Relaxed structures from a DFT study of In on Ge's site at the extrinsic stacking fault on (111) in Ge (Fd-3m)

They can include metastable forms, forms that only their symmetry keeps from distorting, and reference structures, such as a clean host or a free molecule. Many lattices were held, and may come from another functional. Learned potentials proposed many of the starting structures, and made any amorphous part.

A periodic cell with the fault and a point defect at one site (167 Ge and 1 In atoms), relaxed in r2SCAN:
168
Lattice="12.0491 -6.9566 0 0 13.9131 0 0 0 22.9983" pbc="T T T"
Ge 6.024 -3.478 2.435
Ge 10.047 -3.487 2.431
Ge 4.008 -0.001 2.43
Ge 8.034 0 2.438
Ge 2.004 3.47 2.43
Ge 6.027 3.479 2.434
Ge 10.046 3.487 2.43
Ge 0.001 6.954 2.434
Ge 4.017 6.956 2.438
Ge 8.044 6.955 2.431
Ge 2.005 10.443 2.43
Ge 0.001 0 2.541
Ge 8.034 -4.639 3.252
Ge 2.009 -1.16 3.295
Ge 6.019 -1.157 3.253
Ge 10.043 -1.167 3.253
Ge 0.001 2.319 3.295
Ge 4.017 2.318 3.252
Ge 8.04 2.323 3.253
Ge 2.008 5.79 3.253
Ge 6.032 5.8 3.253
Ge 10.042 5.797 3.295
Ge 0.001 9.276 3.252
Ge 4.012 9.279 3.253
Ge 8.035 -4.639 5.71
Ge 2.029 -1.171 5.738
Ge 6.025 -1.161 5.712
Ge 10.043 -1.159 5.712
Ge 0.001 2.342 5.738
Ge 4.016 2.318 5.71
Ge 8.032 2.32 5.712
Ge 2.007 5.798 5.712
Ge 6.025 5.795 5.712
Ge 10.022 5.785 5.738
Ge 0.001 9.277 5.71
Ge 4.019 9.276 5.712
Ge 10.043 -5.798 6.541
Ge 8.035 -2.319 6.536
Ge 2.008 1.159 6.541
Ge 6.025 1.158 6.536
Ge 10.041 1.161 6.536
Ge 4.016 4.638 6.536
Ge 2.01 8.117 6.536
Ge 6.026 8.114 6.536
Ge 0.001 11.595 6.541
Ge 4.03 -2.326 6.561
Ge 8.021 4.63 6.561
Ge 0.001 4.652 6.561
Ge 10.04 -5.796 9.017
Ge 4.024 -2.323 9.031
Ge 8.033 -2.32 9.014
Ge 2.011 1.161 9.017
Ge 6.024 1.16 9.013
Ge 10.042 1.16 9.013
Ge 0 4.646 9.031
Ge 4.017 4.637 9.013
Ge 8.026 4.634 9.031
Ge 2.008 8.117 9.014
Ge 6.026 8.116 9.014
Ge 0.001 11.592 9.017
Ge 8.032 -4.637 9.844
Ge 2.009 -1.16 9.842
Ge 6.03 -1.157 9.844
Ge 10.037 -1.157 9.844
Ge 0.001 2.32 9.842
Ge 4.018 2.32 9.843
Ge 8.033 2.314 9.844
Ge 2.013 5.8 9.844
Ge 6.021 5.8 9.844
Ge 10.041 5.797 9.842
Ge 0 9.274 9.843
Ge 4.017 9.27 9.845
Ge 8.031 -4.636 12.295
Ge 2.008 -1.159 12.292
Ge 6.027 -1.155 12.293
Ge 10.037 -1.16 12.293
Ge 0 2.318 12.292
Ge 4.019 2.32 12.294
Ge 8.036 2.315 12.293
Ge 2.013 5.797 12.293
Ge 6.023 5.801 12.293
Ge 10.042 5.798 12.292
Ge 0 9.273 12.294
Ge 4.014 9.272 12.293
Ge 6.019 -3.475 13.111
Ge 10.042 -3.478 13.118
Ge 0 0 13.123
Ge 4.016 0 13.118
Ge 8.033 0 13.126
Ge 2.008 3.478 13.118
Ge 6.031 3.482 13.111
Ge 10.041 3.479 13.118
Ge 0 6.95 13.111
Ge 4.017 6.957 13.126
Ge 8.033 6.957 13.118
Ge 2.008 10.435 13.118
Ge 6.014 -3.472 15.584
Ge 10.04 -3.481 15.595
Ge 0 0 15.6
Ge 4.015 0.002 15.594
Ge 8.033 0 15.601
Ge 2.009 3.476 15.594
Ge 6.036 3.485 15.584
Ge 10.044 3.479 15.594
Ge 0 6.943 15.584
Ge 4.016 6.957 15.602
Ge 8.034 6.959 15.594
Ge 2.006 10.435 15.594
Ge 8.019 -4.629 16.402
Ge 2.009 -1.16 16.429
Ge 6.022 -1.157 16.423
Ge 10.041 -1.163 16.423
Ge 0 2.319 16.429
Ge 4.031 2.327 16.401
Ge 8.036 2.321 16.422
Ge 2.008 5.793 16.423
Ge 6.028 5.8 16.423
Ge 10.041 5.797 16.429
Ge 0 9.259 16.401
Ge 4.013 9.277 16.423
Ge 8.018 -4.629 18.848
Ge 4.032 2.328 18.847
Ge 0 9.257 18.848
Ge 2.003 -1.156 18.887
Ge 6.022 -1.157 18.88
Ge 10.041 -1.164 18.88
Ge 0.001 2.312 18.887
Ge 8.037 2.32 18.88
Ge 2.009 5.793 18.88
Ge 6.028 5.8 18.88
Ge 10.047 5.8 18.886
Ge 4.013 9.277 18.88
Ge 10.01 -5.779 19.684
Ge 4.013 -2.317 19.702
Ge 8.028 -2.319 19.698
Ge 2.041 1.178 19.683
Ge 6.027 1.164 19.698
Ge 10.044 1.155 19.698
Ge 0 4.633 19.702
Ge 4.022 4.638 19.698
Ge 8.037 4.64 19.702
Ge 2.006 8.112 19.698
Ge 6.023 8.12 19.698
Ge 0.001 11.557 19.683
Ge 9.96 -5.75 22.119
Ge 2.092 1.207 22.118
Ge 0.001 11.498 22.118
Ge 4.005 -2.312 22.161
Ge 8.016 -2.301 22.159
Ge 10.035 1.134 22.158
Ge 6.05 1.165 22.158
Ge 0.001 4.623 22.161
Ge 8.046 4.644 22.161
Ge 4.036 4.655 22.158
Ge 2.016 8.091 22.159
Ge 6.001 8.122 22.159
Ge 6.016 -3.473 22.973
Ge 10.012 -3.465 22.965
In 0.002 -0.001 22.979
Ge 4.045 0.019 22.964
Ge 8.034 0 22.977
Ge 10.045 3.444 22.964
Ge 2.04 3.492 22.964
Ge 6.035 3.483 22.973
Ge 0.001 6.945 22.973
Ge 4.018 6.956 22.977
Ge 8.007 6.975 22.965
Ge 2.006 10.401 22.964
